Relaxed surfaces of K3Se14Y15Sn4 (P-1)

Miller indices refer to the conventional cell with roughly a = 7.3 Å, b = 7.3 Å, c = 21.4 Å, alpha = 90.0°, beta = 90.0°, gamma = 120.0°. A slab's termination, or an adsorbate's site, needn't be the most stable one. Unless it was free, the lattice is the bulk crystal's, which may come from another functional.

A (001) slab with K2Se14Sn4Y15 beyond the crystal's formula (5 K, 28 Se, 8 Sn and 30 Y atoms), relaxed in r2SCAN:
71
Lattice="7.266 0 0 -3.6326 6.2957 0 0 0 58.325" pbc="T T F"
K 0.004 4.195 8.045
Se -1.192 2.097 10.028
Se 2.421 4.213 10.027
Se -1.215 6.285 10.025
Y 4.842 0.029 11.485
Y 1.246 2.09 11.499
Y 4.829 4.177 11.501
Se 0.006 0.001 13.306
Sn 3.64 2.095 13.335
Se 0.005 4.2 13.309
Y -1.234 6.278 15.048
Y -1.178 2.118 15.06
Y 2.424 4.198 15.056
Sn 4.844 0.006 16.761
Se 1.226 2.096 16.753
Se -2.414 4.198 16.755
Y 0.01 0 18.479
Y 3.646 2.147 18.497
Y 0.011 4.15 18.465
Se -1.197 2.101 20.191
Se 2.426 4.203 20.192
Sn -1.188 6.289 20.188
Y 4.899 0.025 21.891
Y 1.228 2.1 21.882
Y 4.821 4.176 21.88
Se 0.015 0.003 23.645
Se 3.646 2.098 23.644
Sn 0.011 4.206 23.605
Y -1.188 2.119 25.378
Y 2.416 4.203 25.378
Y -1.188 6.283 25.391
Se 4.864 0.017 26.93
Se 1.235 2.088 26.929
Se -2.421 4.2 26.928
K 0.015 0.003 29.162
K 3.648 2.103 29.168
K 0.016 4.198 29.157
Se -1.181 2.101 31.397
Se 2.429 4.214 31.396
Se -1.2 6.285 31.395
Y 4.852 0.018 32.934
Y 1.248 2.098 32.947
Y -2.414 4.182 32.947
Se 0.016 0.002 34.68
Sn 3.653 2.095 34.72
Se 0.018 4.203 34.681
Y -1.157 2.125 36.445
Y 2.436 4.202 36.443
Y -1.235 6.276 36.434
Sn 4.852 0.012 38.136
Se 1.238 2.098 38.133
Se -2.405 4.2 38.134
Y 0.02 0.005 39.846
Y 0.018 4.155 39.828
Y 3.654 2.151 39.86
Sn 2.453 0 41.564
Se -1.188 2.103 41.57
Se 2.439 4.206 41.572
Y 4.898 0.023 43.277
Y 1.24 2.103 43.269
Y 4.842 4.183 43.265
Se 0.024 0.005 45.019
Se 3.659 2.101 45.016
Sn 0.024 4.207 44.99
Y -1.165 2.124 46.824
Y 2.418 4.211 46.826
Y -1.178 6.272 46.84
Se 4.879 0.016 48.3
Se 1.243 2.088 48.298
Se -2.41 4.204 48.297
K 3.66 2.106 50.28

A (001) slab with K2Se28Sn8Y30 beyond the crystal's formula (8 K, 56 Se, 16 Sn and 60 Y atoms), relaxed in r2SCAN:
140
Lattice="7.2685 0 0 -0.0057 12.587 0 0 0 58.325" pbc="T T F"
K 3.653 10.488 7.917
Se 6.073 2.068 10.028
Se 2.408 4.212 10.018
Se 6.04 6.294 10.031
Se 2.442 8.415 10.031
Se 6.046 10.489 10.038
Se 2.426 12.545 10.033
Y 1.236 2.113 11.369
Y 4.829 4.163 11.366
Y 1.184 6.299 11.387
Y 4.875 8.356 11.445
Y 4.856 0.036 11.454
Y 1.188 10.466 11.468
Sn 3.624 2.103 13.316
Se -0.001 4.19 13.307
Se 3.626 6.287 13.315
Sn 0.003 8.377 13.33
Se 3.63 10.483 13.331
Se -0.002 12.579 13.319
Y 6.056 2.1 15.018
Y 2.416 4.216 15.011
Y 6.053 6.259 15.029
Y 2.426 8.383 15.034
Y 6.055 10.502 15.025
Y 2.423 12.568 15.031
Se 4.835 4.185 16.747
Sn 1.208 2.097 16.756
Se 1.205 6.282 16.753
Sn 4.848 8.385 16.762
Se 1.205 10.482 16.752
Se 4.841 12.579 16.75
Y 3.661 2.061 18.504
Y 7.22 4.207 18.469
Y 3.627 6.284 18.484
Y 0.029 8.355 18.509
Y 3.587 10.499 18.471
Y 7.259 12.58 18.483
Se 6.056 2.093 20.192
Sn 2.403 4.179 20.191
Se 6.049 6.279 20.193
Se 2.422 8.386 20.193
Sn 6.037 10.474 20.192
Se 2.412 12.572 20.191
Y 4.838 0.034 21.882
Y 1.202 2.035 21.894
Y 4.836 4.182 21.885
Y 1.201 6.327 21.882
Y 4.836 8.33 21.895
Y 1.201 10.476 21.886
Se 3.626 2.088 23.647
Sn -0.001 4.182 23.607
Se 3.626 6.279 23.649
Se 7.258 8.381 23.648
Sn 3.632 10.476 23.608
Se 7.257 12.572 23.649
Y 6.064 2.101 25.379
Y 2.398 4.183 25.393
Y 6.06 6.264 25.379
Y 2.427 8.395 25.379
Y 6.03 10.476 25.393
Y 2.423 12.557 25.379
Se 4.847 -0.001 26.929
Se 1.214 2.073 26.932
Se 4.821 4.181 26.931
Se 1.21 6.292 26.929
Se 4.845 8.366 26.932
Se 1.185 10.474 26.931
K 3.63 2.083 29.168
K 7.26 4.182 29.157
K 3.626 6.279 29.162
K 7.261 8.376 29.168
K 3.623 10.475 29.157
K 7.258 12.572 29.163
Se 6.068 2.083 31.394
Se 2.407 4.192 31.393
Se 6.042 6.265 31.395
Se 2.431 8.377 31.394
Se 6.038 10.485 31.393
Se 2.405 12.559 31.396
Y 4.829 0 32.946
Y 1.223 2.082 32.932
Y 4.825 4.163 32.946
Y 1.192 6.294 32.946
Y 4.854 8.375 32.932
Y 1.188 10.457 32.946
Sn 3.622 2.082 34.718
Se 7.263 4.177 34.678
Se 3.627 6.279 34.676
Sn 7.252 8.375 34.717
Se 3.625 10.47 34.677
Se 7.258 12.572 34.676
Y 6.054 2.082 36.44
Y 2.418 4.229 36.431
Y 6.052 6.23 36.443
Y 2.414 8.376 36.439
Y 6.048 10.521 36.43
Y 2.414 12.524 36.443
Sn 1.218 2.085 38.134
Se 4.833 4.172 38.133
Se 1.203 6.279 38.134
Sn 4.846 8.377 38.133
Se 1.193 10.466 38.132
Se 4.835 12.572 38.132
Y 7.228 4.203 39.821
Y 3.625 6.271 39.842
Y 3.587 10.497 39.816
Y 7.257 12.567 39.841
Y 3.669 2.057 39.856
Y 0.028 8.352 39.854
Se 6.054 2.079 41.578
Sn 2.412 4.167 41.569
Se 6.043 6.273 41.575
Se 2.41 8.369 41.573
Sn 6.035 10.467 41.563
Se 2.41 12.569 41.572
Y 4.836 0.005 43.296
Y 1.205 2.048 43.314
Y 4.834 4.164 43.306
Y 1.192 6.283 43.294
Y 4.829 8.349 43.3
Y 1.189 10.469 43.291
Se 3.622 2.074 45.018
Sn 7.265 4.162 45.009
Se 3.617 6.273 45.006
Se 7.253 8.368 44.994
Sn 3.613 10.474 44.995
Se 7.257 12.564 45.01
Y 6.033 6.228 46.87
Y 2.427 8.385 46.857
Y 6.009 10.495 46.88
Y 2.431 12.552 46.938
Y 6.061 2.101 46.959
Y 2.385 4.151 46.956
Se 1.213 2.052 48.307
Se 4.816 4.196 48.296
Se 1.189 6.306 48.292
Se 4.837 8.362 48.286
Se 1.173 10.436 48.294
Se 4.844 12.557 48.294
K 7.231 8.363 50.408

A (001) slab (6 K, 28 Se, 8 Sn and 30 Y atoms), relaxed in r2SCAN:
72
Lattice="7.2685 0 0 -0.0057 12.587 0 0 0 36.9481" pbc="T T F"
K 0.005 0 7.999
K 0.003 4.374 8.013
K 3.645 10.287 7.994
Se 6.081 2.111 9.988
Se 2.405 4.205 10.02
Se 6.028 6.302 10.05
Se 6.05 10.497 10.015
Se 2.427 12.549 9.993
Se 2.422 8.372 10.056
Y 4.837 0.024 11.548
Y 1.247 2.106 11.518
Y 4.805 4.19 11.512
Y 1.19 6.309 11.531
Y 4.853 8.37 11.533
Y 1.204 10.448 11.558
Se 0.002 0.001 13.296
Sn 3.633 2.098 13.329
Se 7.26 4.184 13.303
Se 3.626 6.287 13.311
Sn 7.252 8.387 13.348
Se 3.636 10.491 13.308
Y 6.06 2.097 15.059
Y 2.417 4.232 15.051
Y 6.055 6.246 15.067
Y 2.418 8.391 15.064
Y 6.052 10.531 15.055
Y 2.417 12.548 15.062
Sn 1.221 2.097 16.76
Se 4.833 4.182 16.755
Se 1.207 6.289 16.756
Sn 4.851 8.392 16.76
Se 1.199 10.482 16.756
Se 4.839 12.584 16.755
Y 3.673 2.065 18.493
Y 7.222 4.214 18.455
Y 3.628 6.285 18.471
Y 0.035 8.359 18.488
Y 3.586 10.506 18.46
Y 7.261 12.581 18.478
Se 6.062 2.097 20.194
Sn 2.406 4.182 20.188
Se 6.05 6.281 20.193
Se 2.422 8.384 20.192
Sn 6.038 10.474 20.189
Se 2.413 12.576 20.192
Y 4.84 0.033 21.881
Y 1.209 2.047 21.897
Y 4.835 4.181 21.889
Y 1.203 6.318 21.886
Y 4.837 8.335 21.893
Y 1.202 10.475 21.884
Se 3.634 2.095 23.646
Sn 7.261 4.181 23.619
Se 7.253 8.375 23.64
Sn 3.637 10.479 23.6
Se -0.006 12.579 23.637
Se 3.625 6.278 23.652
Y 6.09 2.088 25.436
Y 2.379 4.173 25.431
Y 6.057 6.255 25.4
Y 2.417 8.418 25.39
Y 6.036 10.496 25.416
Y 2.431 12.557 25.417
Se 1.221 2.074 26.928
Se 4.839 8.369 26.933
Se 1.198 10.494 26.892
Se 4.861 12.563 26.899
Se 4.814 4.168 26.96
Se 1.193 6.317 26.955
K 3.623 1.905 28.935
K 3.621 6.279 28.949
K 7.244 8.579 28.954

A (001) slab with Se14Sn4Y15 beyond the crystal's formula (3 K, 28 Se, 8 Sn and 30 Y atoms), relaxed in r2SCAN:
69
Lattice="7.266 0 0 -3.6326 6.2957 0 0 0 53.8541" pbc="T T F"
Se -1.189 2.099 7.793
Se 2.426 4.209 7.795
Se -1.206 6.285 7.789
Y 4.843 0.018 9.095
Y 1.242 2.096 9.101
Y 4.846 4.181 9.102
Se 0.012 0.001 11.089
Sn 3.645 2.098 11.073
Se 0.012 4.199 11.09
Y -1.186 2.108 12.741
Y 2.429 4.206 12.737
Y -1.215 6.288 12.728
Sn 4.853 0.003 14.515
Se 1.224 2.099 14.507
Se -2.405 4.202 14.51
Y 0.013 0.001 16.237
Y 0.02 4.161 16.225
Y 3.657 2.135 16.266
Se -1.193 2.103 17.95
Se 2.431 4.2 17.951
Sn -1.187 6.29 17.952
Y 1.229 2.1 19.647
Y 4.819 4.174 19.645
Y 4.903 0.026 19.66
Se 0.017 0.003 21.41
Se 3.647 2.097 21.409
Sn 0.012 4.207 21.367
Y -1.187 2.119 23.14
Y 2.418 4.202 23.14
Y -1.187 6.283 23.153
Se 4.866 0.016 24.692
Se 1.235 2.088 24.692
Se -2.42 4.2 24.691
K 0.015 0.003 26.927
K 3.649 2.102 26.932
K 0.015 4.2 26.922
Se -1.182 2.101 29.163
Se 2.429 4.213 29.162
Se -1.202 6.285 29.162
Y 4.851 0.018 30.701
Y 1.246 2.099 30.714
Y 4.851 4.182 30.714
Se 0.014 0.002 32.444
Se 0.017 4.204 32.445
Sn 3.652 2.095 32.487
Y -1.155 2.127 34.209
Y 2.435 4.201 34.207
Y -1.238 6.276 34.194
Sn 4.851 0.012 35.902
Se 1.233 2.102 35.903
Se -2.409 4.199 35.904
Y 0.018 0.004 37.617
Y 3.644 2.14 37.629
Y 0.007 4.166 37.588
Sn 2.444 0.003 39.34
Se -1.197 2.099 39.344
Se 2.44 4.202 39.347
Y 4.879 0.013 41.126
Y 1.235 2.095 41.117
Y -2.416 4.193 41.113
Se 0.018 0.005 42.765
Se 3.652 2.102 42.764
Sn 0.019 4.203 42.781
Y -1.181 2.12 44.752
Y 2.422 4.205 44.753
Y -1.179 6.283 44.759
Se 4.87 0.017 46.065
Se 1.238 2.092 46.06
Se -2.413 4.203 46.061

A (001) slab with K3Se10Y6 beyond the crystal's formula (6 K, 24 Se, 4 Sn and 21 Y atoms), relaxed in r2SCAN:
55
Lattice="7.266 0 0 -3.6326 6.2957 0 0 0 47.9705" pbc="T T F"
Se 0.017 0.002 7.968
Se 3.651 2.1 7.968
Y 2.285 0.271 9.551
Y 5.917 1.832 9.552
Y 2.752 4.199 9.551
Se 1.141 2.255 11.037
Se -2.225 4.198 11.038
Se 1.141 6.144 11.038
K 0.02 0.002 13.351
K 3.652 2.102 13.359
K 0.02 4.198 13.414
Se -1.181 2.093 15.531
Se 2.443 4.213 15.53
Se -1.199 6.292 15.529
Y 4.858 0.013 17.092
Y 1.247 2.099 17.105
Y -2.407 4.185 17.106
Se 0.02 0.001 18.819
Se 0.022 4.203 18.818
Sn 3.657 2.094 18.858
Y -1.149 2.124 20.576
Y 2.44 4.203 20.574
Y -1.231 6.271 20.564
Sn 4.855 0.012 22.271
Se 1.243 2.097 22.271
Se -2.402 4.198 22.273
Y 0.023 0.004 23.985
Y 3.657 2.146 24.001
Y 0.023 4.158 23.97
Se -1.184 2.106 25.698
Se 2.437 4.207 25.7
Sn -1.176 6.292 25.7
Y 4.91 0.033 27.406
Y 1.24 2.101 27.396
Y 4.828 4.18 27.395
Sn 0.023 4.21 29.112
Se 0.026 0.007 29.152
Se 3.657 2.101 29.152
Y -1.18 2.119 30.865
Y 2.432 4.205 30.865
Y -1.178 6.291 30.878
Se 4.879 0.012 32.442
Se 1.237 2.091 32.441
Se -2.406 4.211 32.439
K 0.026 0.006 34.619
K 3.66 2.106 34.556
K 0.027 4.202 34.611
Se 2.538 0.16 36.933
Se 5.904 2.106 36.932
Se 2.538 4.049 36.933
Y 0.927 2.105 38.419
Y -2.238 4.472 38.419
Y 1.395 6.033 38.419
Se 0.029 0.006 40.002
Se 0.029 4.204 40.003
